Relaxed structures from a DFT study of the aqueous cleavage of the Ge-Si bond of GeH(SiH3)F-SiH3 (a cluster model of SiGe) by HF; 3 further explicit waters

They can include metastable forms and fragments. Learned potentials proposed many of the starting structures.

The reactants' complex (2 F, 1 Ge, 14 H, 3 O and 2 Si atoms, singlet), relaxed in B3LYP-D4 in a continuum of water:
22
pbc="F F F"
F -2.516 0.276 -0.142
Ge -0.766 0.911 0.003
Si -1.029 3.291 0.13
Si 0.226 -0.018 -1.972
F 1.792 1.523 0.313
O -1.901 -2.423 0.151
O 0.724 -2.562 1.036
O 2.495 -0.567 1.263
H -0.409 0.24 1.338
H -0.24 3.929 -0.953
H -2.463 3.639 -0.035
H -0.549 3.782 1.445
H 0.846 1.074 -2.761
H 1.257 -1.025 -1.625
H -0.837 -0.662 -2.786
H -0.204 -2.449 0.713
H -2.281 -1.529 0.028
H -1.988 -2.85 -0.715
H 3.289 -0.902 0.817
H 0.641 -3.026 1.882
H 2.111 0.626 0.716
H 1.8 -1.279 1.154

The products' complex (2 F, 1 Ge, 14 H, 3 O and 2 Si atoms, singlet), relaxed in B3LYP-D4 in a continuum of water:
22
pbc="F F F"
F -2.376 -0.618 1.427
Ge -0.925 -1.459 0.686
Si -1.037 -0.759 -1.597
Si -1.973 2.635 0.937
F 0.252 -0.506 1.674
O 1.164 -2.479 -0.01
O 2.948 -0.736 -1.045
O 1.942 1.329 0.459
H -1.083 -2.834 1.331
H -0.975 -1.982 -2.432
H 0.122 0.119 -1.865
H -2.312 -0.039 -1.82
H -3.371 2.253 0.628
H -1.658 2.327 2.352
H -1.04 1.909 0.043
H 1.058 -3.23 -0.615
H 1.299 0.772 0.942
H -1.807 4.094 0.71
H 2.666 0.071 -0.546
H 1.394 1.927 -0.072
H 1.853 -1.89 -0.422
H 3.86 -0.903 -0.764

An intermediate (2 F, 1 Ge, 14 H, 3 O and 2 Si atoms, singlet), relaxed in B3LYP-D4 in a continuum of water:
22
pbc="F F F"
F -1.564 -1.801 -0.118
Ge -0.921 -0.06 0.34
Si -2.921 0.985 1.134
Si -0.083 0.477 -1.839
F 2.535 -1.76 0.283
O 0.166 2.033 1.136
O 0.694 -3.196 -0.419
O 2.661 1.012 0.722
H 0.056 -0.565 1.409
H -2.86 1.138 2.61
H -4.103 0.161 0.773
H -3.048 2.324 0.508
H -1.067 -0.006 -2.842
H 0.081 1.944 -1.983
H 1.219 -0.192 -2.081
H 1.754 -2.328 -0.018
H 0.035 2.823 0.59
H 0.782 -3.426 -1.358
H 2.563 0.054 0.544
H -0.189 -2.759 -0.333
H 3.097 1.367 -0.067
H 1.114 1.773 1.006

An intermediate (2 F, 1 Ge, 14 H, 3 O and 2 Si atoms, singlet), relaxed in B3LYP-D4 in a continuum of water:
22
pbc="F F F"
F -1.929 -1.765 -2.928
Ge -0.614 -1.006 -1.796
Si 0.406 -3.001 -0.975
Si -2.04 0.278 -0.369
F 1.027 -0.109 -0.456
O 1.007 -0.169 2.113
O 1.295 2.44 -0.313
O 0.921 2.326 2.151
H 0.124 -0.239 -2.908
H 1.84 -3.046 -1.361
H 0.31 -3.029 0.507
H -0.265 -4.215 -1.511
H -3.467 0.122 -0.759
H -1.884 -0.181 1.036
H -1.686 1.719 -0.437
H 1.003 -0.259 1.114
H 0.19 -0.593 2.418
H 1.045 2.483 1.107
H 1.195 1.454 -0.48
H 0.57 2.864 -0.798
H 0.041 2.659 2.404
H 0.91 1.268 2.241
